Relaxed structures: Fm-3m LiI(100) on Ia-3 Y2O3(110)

9 cells of LiI(100) on 2 of Y2O3(110), with [01-3] along [1-1-1]; the film is strained by +2.4% and −3.5% in the plane and +0.7% along its normal. The learned potential PET-MAD placed the film on the substrate, for up to three pairs of terminations. DFT then relaxed up to 6 Å on each side of the interface, with the rest of the substrate held and the rest of the film rigid, and the same atoms of each slab alone.

The interface (63 I, 63 Li, 120 O and 80 Y atoms), relaxed in r2SCAN+rVV10:
326
Lattice="9.167 0 0 3.0557 17.2855 0 0 0 51.2" pbc="T T F"
O 5.155 0.825 6.542
O 2.099 9.467 6.542
Y 1.737 5.123 6.589
O 3.927 5.138 6.629
O 5.423 8.007 6.556
Y 7.848 13.765 6.589
O 10.038 13.781 6.629
O 11.534 16.65 6.556
Y 4.38 2.929 6.79
O 8.736 5.522 6.752
Y 7.414 7.263 6.804
Y 10.492 11.571 6.79
O 5.68 14.165 6.752
Y 4.358 15.906 6.804
O 2.05 3.072 6.876
O 6.492 3.271 6.938
O 8.161 11.714 6.876
O 3.436 11.913 6.938
Y 7.308 1.183 6.963
Y 4.252 9.826 6.963
Y 4.395 6.605 8.168
O 8.41 8.548 8.168
Y 10.506 15.248 8.168
O 5.354 17.19 8.168
O 2.039 6.404 8.299
O 8.15 15.047 8.299
Y 7.67 4.283 8.419
Y 4.615 12.926 8.419
O 8.678 2.272 8.453
Y 10.669 8.625 8.486
O 5.622 10.914 8.453
Y 7.613 17.268 8.486
O 6.604 6.33 8.574
O 3.549 14.972 8.574
O 6.793 0.095 8.821
Y 1.686 2.013 8.771
O 4.019 2.173 8.814
O 3.738 8.737 8.821
Y 7.798 10.656 8.771
O 10.13 10.816 8.814
O 6.594 3.25 10.232
O 4.067 5.609 10.211
Y 7.839 7.403 10.184
O 3.539 11.893 10.232
O 10.178 14.252 10.211
Y 4.783 16.046 10.184
O 8.694 5.261 10.316
O 5.639 13.904 10.316
Y 7.82 1.367 10.395
Y 1.728 5.679 10.415
Y 4.764 10.01 10.395
Y 7.839 14.322 10.415
O 2.052 3.471 10.481
O 8.163 12.114 10.481
O 0.85 0.788 10.57
Y 4.398 3.395 10.636
O 10.002 7.836 10.557
O 6.962 9.431 10.57
Y 10.509 12.037 10.636
O 6.947 16.478 10.557
O 3.917 8.638 11.945
O 10.028 17.281 11.945
Y 7.441 4.462 12.021
O 6.838 6.713 12.026
Y 4.385 13.105 12.021
O 3.783 15.356 12.026
O 3.783 1.839 12.183
O 9.894 10.482 12.183
Y 1.528 2.161 12.264
O 8.44 2.482 12.346
Y 4.583 6.482 12.264
Y 7.639 10.803 12.264
O 5.385 11.125 12.346
Y 10.695 15.125 12.264
O 2.329 6.251 12.502
Y 1.726 8.502 12.507
O 8.44 14.893 12.502
Y 7.838 17.145 12.507
O 5.25 4.326 12.583
O 11.361 12.969 12.583
Y 7.838 0.94 13.892
Y 4.782 9.583 13.892
O 2.194 3.515 13.972
O 8.306 5.123 13.98
O 8.306 12.158 13.972
O 5.25 13.766 13.98
O 0.994 0.853 14.053
Y 4.385 2.96 14.135
Y 7.441 7.282 14.135
O 7.106 9.496 14.053
Y 10.496 11.603 14.135
Y 4.385 15.924 14.135
O 9.64 7.704 14.218
O 6.584 16.347 14.218
O 5.638 1.08 14.299
O 5.117 7.377 14.291
O 2.583 9.722 14.299
O 11.228 16.02 14.291
Y 1.329 5.542 14.379
Y 7.441 14.185 14.379
O 5.385 4.231 15.687
O 2.329 12.874 15.687
O 8.173 2.119 15.769
Y 1.329 2.301 15.763
O 5.117 10.761 15.769
Y 7.441 10.944 15.763
O 2.583 6.624 15.925
O 8.694 15.267 15.925
Y 4.583 0 16.006
Y 7.639 4.321 16.006
Y 1.528 8.643 16.006
Y 4.583 12.964 16.006
O 3.529 2.018 16.088
O 9.64 10.661 16.088
Y 4.782 6.342 16.25
O 7.106 6.524 16.244
Y 10.894 14.984 16.25
O 4.05 15.167 16.244
O 9.894 4.412 16.326
O 6.838 13.055 16.326
Y 4.782 3.101 17.634
Y 10.893 11.743 17.634
O 0.994 1.265 17.722
O 9.64 7.563 17.714
O 7.106 9.908 17.722
O 6.584 16.206 17.714
O 5.638 0.939 17.795
O 2.583 9.582 17.795
Y 7.838 1.361 17.878
Y 1.726 5.683 17.878
Y 4.782 10.004 17.878
Y 7.838 14.325 17.878
O 6.973 3.52 18.033
O 3.917 5.128 18.042
O 5.117 7.79 17.96
O 3.917 12.163 18.033
O 10.028 13.77 18.042
O 11.228 16.432 17.96
Y 7.441 7.703 18.121
Y 4.385 16.346 18.121
O 0.837 4.327 19.44
O 6.97 12.959 19.411
Y 4.396 0.156 19.504
O 3.801 2.409 19.538
Y 10.469 8.776 19.507
O 9.87 11.039 19.491
Y 1.537 2.176 19.736
O 6.831 6.161 19.704
Y 7.633 10.779 19.741
O 3.81 14.806 19.67
Y 10.71 15.136 19.733
Y 4.58 6.467 19.754
O 2.326 6.812 19.808
O 8.462 15.466 19.802
Y 4.811 12.818 19.948
O 8.449 1.926 19.991
Y 7.829 4.186 19.996
O 5.372 10.576 19.979
O 2.207 0.018 20.081
O 8.279 8.626 20.075
Y 1.723 5.302 21.393
Y 7.902 13.939 21.362
O 5.274 0.808 21.468
O 3.999 5.163 21.531
O 5.188 7.822 21.493
O 2.14 9.501 21.46
O 10.207 13.836 21.496
O 11.396 16.46 21.482
Y 10.502 11.65 21.587
Y 4.408 15.918 21.626
Y 4.395 2.969 21.679
Y 7.384 7.275 21.748
O 3.573 12.059 21.737
O 2.062 3.025 21.795
O 6.617 3.36 21.766
O 8.664 5.372 21.844
O 8.149 11.72 21.754
O 5.685 14.014 21.78
Y 7.483 1.223 21.905
Y 4.347 9.851 21.861
O 2.025 6.657 23.042
O 8.376 8.738 23.083
O 8.297 15.152 23.099
Y 4.266 6.699 23.226
Y 10.531 15.297 23.229
O 5.342 17.185 23.243
Y 4.695 12.98 23.347
Y 7.637 4.359 23.441
O 6.338 6.044 23.424
Y 10.637 8.701 23.431
O 5.617 10.875 23.415
Y 7.722 17.208 23.421
O 8.736 2.314 23.488
O 3.598 14.858 23.498
Y 1.786 1.968 23.648
Y 7.857 10.702 23.62
O 10.098 11.026 23.649
O 6.883 0.065 23.75
O 4.021 2.099 23.742
O 3.667 8.799 23.733
Li 4.537 16.095 24.593
Li 4.796 9.785 24.742
Li 7.883 1.176 24.815
Li 10.566 11.713 25.219
Li 4.354 2.257 25.54
I 2.912 4.527 25.868
I 8.697 6.214 26.01
I 6.633 12.671 25.967
I 11.193 14.061 26.248
I 0.888 0.827 26.535
I 6.676 3.018 26.501
I 7.623 16.722 26.551
I 9.913 9.726 26.716
I 4.772 8.105 26.83
Li 9.504 3.685 26.929
Li 6.124 5.758 26.886
Li 2.068 7.215 26.951
Li 8.594 14.255 27.015
Li 4.54 8.624 29.644
Li 9.926 10.418 29.551
I 3.493 11.323 29.61
I 8.884 13.221 29.618
I 5.182 15.127 29.626
Li 1.118 0.586 29.664
I 3.782 1.804 29.707
Li 6.562 2.549 29.734
I 9.308 3.621 29.671
I 5.635 5.448 29.681
I 1.87 7.287 29.723
Li 11.651 14.204 29.741
Li 7.772 16.404 29.702
I 10.579 17.056 29.675
I 7.273 9.375 29.779
Li 6.159 12.263 29.807
Li 2.888 4.529 29.879
Li 8.24 6.659 29.862
I 1.134 0.733 32.691
Li 3.85 1.693 32.691
I 6.566 2.654 32.691
Li 9.282 3.614 32.691
I 2.831 4.574 32.691
Li 5.548 5.535 32.691
I 8.264 6.495 32.691
Li 1.813 7.455 32.691
I 4.529 8.415 32.691
Li 7.245 9.376 32.691
I 9.961 10.336 32.691
Li 3.511 11.296 32.691
I 6.227 12.257 32.691
Li 8.943 13.217 32.691
I 11.659 14.177 32.691
Li 5.208 15.138 32.691
I 7.924 16.098 32.691
Li 10.64 17.058 32.691
Li 1.134 0.733 35.698
I 3.85 1.693 35.698
Li 6.566 2.654 35.698
I 9.282 3.614 35.698
Li 2.831 4.574 35.698
I 5.548 5.535 35.698
Li 8.264 6.495 35.698
I 1.813 7.455 35.698
Li 4.529 8.415 35.698
I 7.245 9.376 35.698
Li 9.961 10.336 35.698
I 3.511 11.296 35.698
Li 6.227 12.257 35.698
I 8.943 13.217 35.698
Li 11.659 14.177 35.698
I 5.208 15.138 35.698
Li 7.924 16.098 35.698
I 10.64 17.058 35.698
I 1.134 0.733 38.705
Li 3.85 1.693 38.705
I 6.566 2.654 38.705
Li 9.282 3.614 38.705
I 2.831 4.574 38.705
Li 5.548 5.535 38.705
I 8.264 6.495 38.705
Li 1.813 7.455 38.705
I 4.529 8.415 38.705
Li 7.245 9.376 38.705
I 9.961 10.336 38.705
Li 3.511 11.296 38.705
I 6.227 12.257 38.705
Li 8.943 13.217 38.705
I 11.659 14.177 38.705
Li 5.208 15.138 38.705
I 7.924 16.098 38.705
Li 10.64 17.058 38.705
I 3.86 1.696 41.638
I 9.292 3.617 41.638
I 5.558 5.537 41.638
I 1.823 7.458 41.638
I 7.255 9.378 41.638
I 3.52 11.299 41.638
I 8.953 13.22 41.638
I 5.218 15.14 41.638
I 10.65 17.061 41.638
Li 1.147 0.745 41.775
Li 6.579 2.666 41.775
Li 2.844 4.587 41.775
Li 8.277 6.507 41.775
Li 4.542 8.428 41.775
Li 9.974 10.348 41.775
Li 6.239 12.269 41.775
Li 11.672 14.19 41.775
Li 7.937 16.11 41.775
Li 3.847 1.698 44.433
Li 9.279 3.619 44.433
Li 5.544 5.539 44.433
Li 1.81 7.46 44.433
Li 7.242 9.38 44.433
Li 3.507 11.301 44.433
Li 8.94 13.222 44.433
Li 5.205 15.142 44.433
Li 10.637 17.063 44.433
I 1.131 0.729 44.714
I 6.563 2.65 44.714
I 2.829 4.57 44.714
I 8.261 6.491 44.714
I 4.526 8.412 44.714
I 9.959 10.332 44.714
I 6.224 12.253 44.714
I 11.656 14.174 44.714
I 7.922 16.094 44.714

The strained slab of Fm-3m LiI(100) alone (63 I and 63 Li atoms), relaxed in r2SCAN+rVV10:
126
Lattice="9.167 0 0 3.0557 17.2855 0 0 0 32" pbc="T T F"
I 1.119 0.732 6.983
I 6.551 2.66 6.982
I 2.818 4.571 6.984
I 8.253 6.493 6.984
I 4.522 8.407 6.983
I 9.958 10.329 6.982
I 6.216 12.251 6.97
I 11.642 14.173 6.967
I 7.91 16.103 6.979
Li 3.798 1.808 7.279
Li 9.23 3.745 7.281
Li 5.495 5.654 7.277
Li 1.768 7.573 7.278
Li 7.198 9.504 7.272
Li 3.449 11.46 7.279
Li 8.873 13.36 7.276
Li 5.145 15.273 7.279
Li 10.576 17.206 7.275
Li 1.112 0.759 9.918
Li 6.545 2.687 9.92
Li 2.812 4.601 9.911
Li 8.242 6.527 9.905
Li 4.513 8.439 9.896
Li 9.946 10.354 9.897
Li 6.208 12.278 9.897
Li 11.636 14.202 9.901
Li 7.904 16.121 9.915
I 3.839 1.687 10.072
I 9.271 3.609 10.073
I 5.537 5.53 10.074
I 1.802 7.451 10.072
I 7.236 9.374 10.07
I 3.502 11.295 10.066
I 8.931 13.214 10.067
I 5.196 15.131 10.069
I 10.627 17.05 10.07
I 1.119 0.735 13.01
Li 3.835 1.695 13.01
I 6.551 2.656 13.01
Li 9.268 3.616 13.01
I 2.817 4.576 13.01
Li 5.533 5.536 13.01
I 8.249 6.497 13.01
Li 1.798 7.457 13.01
I 4.514 8.417 13.01
Li 7.231 9.378 13.01
I 9.947 10.338 13.01
Li 3.496 11.298 13.01
I 6.212 12.259 13.01
Li 8.928 13.219 13.01
I 11.644 14.179 13.01
Li 5.194 15.139 13.01
I 7.91 16.1 13.01
Li 10.626 17.06 13.01
Li 1.119 0.735 16.017
I 3.835 1.695 16.017
Li 6.551 2.656 16.017
I 9.268 3.616 16.017
Li 2.817 4.576 16.017
I 5.533 5.536 16.017
Li 8.249 6.497 16.017
I 1.798 7.457 16.017
Li 4.514 8.417 16.017
I 7.231 9.378 16.017
Li 9.947 10.338 16.017
I 3.496 11.298 16.017
Li 6.212 12.259 16.017
I 8.928 13.219 16.017
Li 11.644 14.179 16.017
I 5.194 15.139 16.017
Li 7.91 16.1 16.017
I 10.626 17.06 16.017
I 1.119 0.735 19.023
Li 3.835 1.695 19.023
I 6.551 2.656 19.023
Li 9.268 3.616 19.023
I 2.817 4.576 19.023
Li 5.533 5.536 19.023
I 8.249 6.497 19.023
Li 1.798 7.457 19.023
I 4.514 8.417 19.023
Li 7.231 9.378 19.023
I 9.947 10.338 19.023
Li 3.496 11.298 19.023
I 6.212 12.259 19.023
Li 8.928 13.219 19.023
I 11.644 14.179 19.023
Li 5.194 15.139 19.023
I 7.91 16.1 19.023
Li 10.626 17.06 19.023
I 3.845 1.698 21.956
I 9.278 3.619 21.956
I 5.543 5.539 21.956
I 1.808 7.46 21.956
I 7.24 9.38 21.956
I 3.506 11.301 21.956
I 8.938 13.222 21.956
I 5.203 15.142 21.956
I 10.636 17.063 21.956
Li 1.132 0.747 22.094
Li 6.564 2.668 22.094
Li 2.83 4.588 22.094
Li 8.262 6.509 22.094
Li 4.527 8.43 22.094
Li 9.96 10.35 22.094
Li 6.225 12.271 22.094
Li 11.657 14.192 22.094
Li 7.922 16.112 22.094
Li 3.832 1.7 24.752
Li 9.264 3.621 24.752
Li 5.53 5.541 24.752
Li 1.795 7.462 24.752
Li 7.227 9.382 24.752
Li 3.493 11.303 24.752
Li 8.925 13.224 24.752
Li 5.19 15.144 24.752
Li 10.623 17.065 24.752
I 1.117 0.731 25.033
I 6.549 2.652 25.033
I 2.814 4.572 25.033
I 8.246 6.493 25.033
I 4.512 8.414 25.033
I 9.944 10.334 25.033
I 6.209 12.255 25.033
I 11.642 14.175 25.033
I 7.907 16.096 25.033

The interface (63 I, 63 Li, 120 O and 80 Y atoms), relaxed in r2SCAN+rVV10:
326
Lattice="9.167 0 0 3.0557 17.2855 0 0 0 51.2" pbc="T T F"
O 0.858 4.26 6.527
O 6.97 12.902 6.527
O 3.828 2.338 6.591
O 9.94 10.981 6.591
Y 4.315 0.217 6.716
O 6.652 5.924 6.746
Y 10.426 8.86 6.716
O 3.596 14.566 6.746
O 2.449 6.985 6.788
O 8.56 15.627 6.788
Y 1.542 2.227 6.896
Y 4.61 6.529 6.923
Y 7.653 10.87 6.896
Y 10.722 15.171 6.923
O 2.268 0.02 7.135
O 8.508 1.963 7.098
Y 7.928 4.171 7.07
O 8.379 8.663 7.135
O 5.452 10.606 7.098
Y 4.872 12.814 7.07
Y 1.724 5.346 8.237
Y 7.836 13.989 8.237
O 5.252 0.819 8.536
O 4.039 5.229 8.514
Y 7.452 7.266 8.547
O 5.252 7.834 8.472
O 2.197 9.462 8.536
O 10.151 13.872 8.514
Y 4.396 15.909 8.547
O 11.364 16.477 8.472
Y 4.409 2.998 8.627
Y 10.521 11.641 8.627
O 2.087 3.108 8.813
O 6.603 3.384 8.769
O 8.701 5.402 8.77
O 8.198 11.751 8.813
O 3.547 12.027 8.769
O 5.646 14.044 8.77
Y 7.477 1.26 8.874
Y 4.421 9.903 8.874
O 8.435 8.544 10.183
O 5.38 17.187 10.183
O 2.057 6.441 10.258
Y 4.379 6.633 10.304
O 8.169 15.084 10.258
Y 10.491 15.276 10.304
Y 4.58 0.002 10.536
O 8.705 2.312 10.45
Y 7.652 4.332 10.522
Y 10.691 8.645 10.536
O 5.65 10.955 10.45
Y 4.597 12.975 10.522
O 6.586 6.342 10.585
O 3.531 14.985 10.585
O 6.852 0.077 10.846
Y 1.736 2.026 10.753
O 4.054 2.213 10.754
O 3.796 8.72 10.846
Y 7.847 10.668 10.753
O 10.165 10.855 10.754
Y 7.838 7.422 12.143
Y 4.782 16.065 12.143
O 6.584 3.242 12.223
O 4.05 5.587 12.231
O 3.529 11.884 12.223
O 10.161 14.229 12.231
O 8.694 5.26 12.304
O 5.638 13.903 12.304
Y 7.838 1.361 12.387
Y 1.726 5.683 12.387
Y 4.782 10.004 12.387
Y 7.838 14.325 12.387
O 2.061 3.468 12.469
O 10.028 7.841 12.542
O 8.173 12.111 12.469
O 6.973 16.484 12.542
O 0.862 0.806 12.55
Y 4.385 3.381 12.63
O 6.973 9.449 12.55
Y 10.496 12.024 12.63
O 3.917 8.638 13.938
O 10.028 17.281 13.938
Y 7.441 4.462 14.015
O 6.838 6.713 14.02
Y 4.385 13.105 14.015
O 3.783 15.356 14.02
O 3.783 1.839 14.176
O 9.894 10.482 14.176
Y 1.528 2.161 14.258
O 8.44 2.482 14.339
Y 4.583 6.482 14.258
Y 7.639 10.803 14.258
O 5.385 11.125 14.339
Y 10.695 15.125 14.258
O 2.329 6.251 14.496
Y 1.726 8.502 14.501
O 8.44 14.893 14.496
Y 7.838 17.145 14.501
O 5.25 4.326 14.577
O 11.361 12.969 14.577
Y 7.838 0.94 15.886
Y 4.782 9.583 15.886
O 0.994 0.853 16.047
O 2.194 3.515 15.965
O 8.306 5.123 15.974
O 7.106 9.496 16.047
O 8.306 12.158 15.965
O 5.25 13.766 15.974
Y 4.385 2.96 16.129
Y 7.441 7.282 16.129
Y 10.496 11.603 16.129
Y 4.385 15.924 16.129
O 9.64 7.704 16.212
O 6.584 16.347 16.212
O 5.638 1.08 16.293
O 5.117 7.377 16.284
O 2.583 9.722 16.293
O 11.228 16.02 16.284
Y 1.329 5.542 16.372
Y 7.441 14.185 16.372
O 5.385 4.231 17.681
O 2.329 12.874 17.681
O 8.173 2.119 17.762
Y 1.329 2.301 17.757
O 5.117 10.761 17.762
Y 7.441 10.944 17.757
O 2.583 6.624 17.919
O 8.694 15.267 17.919
Y 4.583 0 18
Y 7.639 4.321 18
Y 1.528 8.643 18
Y 4.583 12.964 18
O 3.529 2.018 18.082
O 9.64 10.661 18.082
Y 4.782 6.342 18.243
O 7.106 6.524 18.238
Y 10.894 14.984 18.243
O 4.05 15.167 18.238
O 9.894 4.412 18.32
O 6.838 13.055 18.32
Y 4.8 3.108 19.608
Y 10.886 11.753 19.635
O 1.018 1.27 19.727
O 9.633 7.537 19.723
O 7.106 9.9 19.731
O 6.565 16.22 19.68
O 5.653 0.961 19.761
O 2.58 9.56 19.8
Y 7.851 1.363 19.873
Y 1.746 5.683 19.878
Y 4.77 10.018 19.868
Y 7.829 14.32 19.851
O 11.228 16.46 19.886
O 6.993 3.557 20.049
O 5.121 7.787 19.965
O 3.92 12.159 20.027
O 10.001 13.767 19.981
O 3.935 5.15 20.051
Y 7.433 7.719 20.097
Y 4.367 16.343 20.074
O 6.986 12.932 21.432
Y 4.414 0.139 21.468
O 3.815 2.423 21.472
O 0.956 4.298 21.503
Y 10.498 8.771 21.529
O 9.837 10.996 21.473
O 3.751 14.819 21.61
O 6.842 6.202 21.718
Y 10.627 15.135 21.744
Y 1.587 2.132 21.759
Y 4.562 6.514 21.777
Y 7.61 10.809 21.797
O 8.379 15.457 21.77
O 2.324 6.766 21.868
O 8.492 1.979 21.977
Y 7.895 4.208 21.992
O 5.362 10.504 22.002
O 8.292 8.633 22.124
Y 4.739 12.839 22.052
O 5.277 17.279 22.12
O 5.446 0.917 23.228
O 10.016 13.697 23.201
O 11.406 16.588 23.195
Y 7.794 13.899 23.282
Y 1.79 5.133 23.378
O 2.208 9.477 23.394
Y 4.307 15.911 23.446
Y 4.539 2.97 23.506
O 4.053 5.14 23.481
Y 7.464 7.288 23.538
Y 10.457 11.646 23.514
O 3.466 11.916 23.53
O 5.312 7.813 23.613
O 5.615 14.229 23.602
Y 7.45 1.172 23.725
O 6.795 3.38 23.716
Y 4.228 9.863 23.745
O 2.253 2.916 23.768
O 8.797 5.555 23.753
O 8.111 11.727 23.809
Li 4.61 6.423 24.704
Li 7.89 4.356 24.91
Li 2.059 2.109 25.396
Li 7.728 11.681 25.573
I 8.605 9.123 26.129
I 0.153 0.08 26.279
I 6.952 14.942 26.482
I 4.932 1.851 26.557
I 3.051 7.734 26.607
I 5.135 11.143 26.582
I 10.596 12.945 26.585
I 6.533 5.805 26.693
Li 4.249 13.811 26.659
I 1.123 4.159 26.753
Li 9.009 16.635 26.977
Li 9.39 6.654 27.058
Li 5.86 8.447 27.092
Li 2.178 10.332 27.053
Li 10.359 13.29 29.538
I 3.984 14.21 29.544
Li 6.68 15.228 29.543
Li 5.081 2.087 29.555
Li 1.485 3.557 29.617
I 9.459 16.147 29.632
I 2.534 0.792 29.747
I 7.872 2.771 29.739
Li 3.162 7.466 29.73
I 7.681 12.294 29.724
Li 8.988 0.116 29.826
I 4.104 4.749 29.785
Li 6.858 5.496 29.804
I 9.524 6.742 29.791
I 5.883 8.558 29.805
I 2.204 10.398 29.779
Li 8.591 9.556 29.936
Li 4.977 11.45 29.852
Li 2.509 0.841 32.737
I 5.225 1.802 32.737
Li 7.941 2.762 32.737
I 1.49 3.722 32.737
Li 4.207 4.683 32.737
I 6.923 5.643 32.737
Li 9.639 6.603 32.737
I 3.188 7.564 32.737
Li 5.904 8.524 32.737
I 8.62 9.484 32.737
Li 2.169 10.444 32.737
I 4.886 11.405 32.737
Li 7.602 12.365 32.737
I 10.318 13.325 32.737
Li 3.867 14.286 32.737
I 6.583 15.246 32.737
Li 9.299 16.206 32.737
I 12.015 17.167 32.737
I 2.509 0.841 35.744
Li 5.225 1.802 35.744
I 7.941 2.762 35.744
Li 1.49 3.722 35.744
I 4.207 4.683 35.744
Li 6.923 5.643 35.744
I 9.639 6.603 35.744
Li 3.188 7.564 35.744
I 5.904 8.524 35.744
Li 8.62 9.484 35.744
I 2.169 10.444 35.744
Li 4.886 11.405 35.744
I 7.602 12.365 35.744
Li 10.318 13.325 35.744
I 3.867 14.286 35.744
Li 6.583 15.246 35.744
I 9.299 16.206 35.744
Li 12.015 17.167 35.744
Li 2.509 0.841 38.751
I 5.225 1.802 38.751
Li 7.941 2.762 38.751
I 1.49 3.722 38.751
Li 4.207 4.683 38.751
I 6.923 5.643 38.751
Li 9.639 6.603 38.751
I 3.188 7.564 38.751
Li 5.904 8.524 38.751
I 8.62 9.484 38.751
Li 2.169 10.444 38.751
I 4.886 11.405 38.751
Li 7.602 12.365 38.751
I 10.318 13.325 38.751
Li 3.867 14.286 38.751
I 6.583 15.246 38.751
Li 9.299 16.206 38.751
I 12.015 17.167 38.751
I 2.519 0.844 41.684
I 7.951 2.765 41.684
I 4.216 4.685 41.684
I 9.649 6.606 41.684
I 5.914 8.527 41.684
I 2.179 10.447 41.684
I 7.612 12.368 41.684
I 3.877 14.288 41.684
I 9.309 16.209 41.684
Li 5.238 1.814 41.821
Li 1.503 3.735 41.821
Li 6.936 5.655 41.821
Li 3.201 7.576 41.821
Li 8.633 9.497 41.821
Li 4.898 11.417 41.821
Li 10.331 13.338 41.821
Li 6.596 15.258 41.821
Li 12.028 17.179 41.821
Li 2.506 0.846 44.479
Li 7.938 2.767 44.479
Li 4.203 4.688 44.479
Li 9.636 6.608 44.479
Li 5.901 8.529 44.479
Li 2.166 10.449 44.479
Li 7.599 12.37 44.479
Li 3.864 14.29 44.479
Li 9.296 16.211 44.479
I 5.222 1.798 44.76
I 1.488 3.719 44.76
I 6.92 5.639 44.76
I 3.185 7.56 44.76
I 8.618 9.48 44.76
I 4.883 11.401 44.76
I 10.315 13.322 44.76
I 6.58 15.242 44.76
I 12.013 17.163 44.76
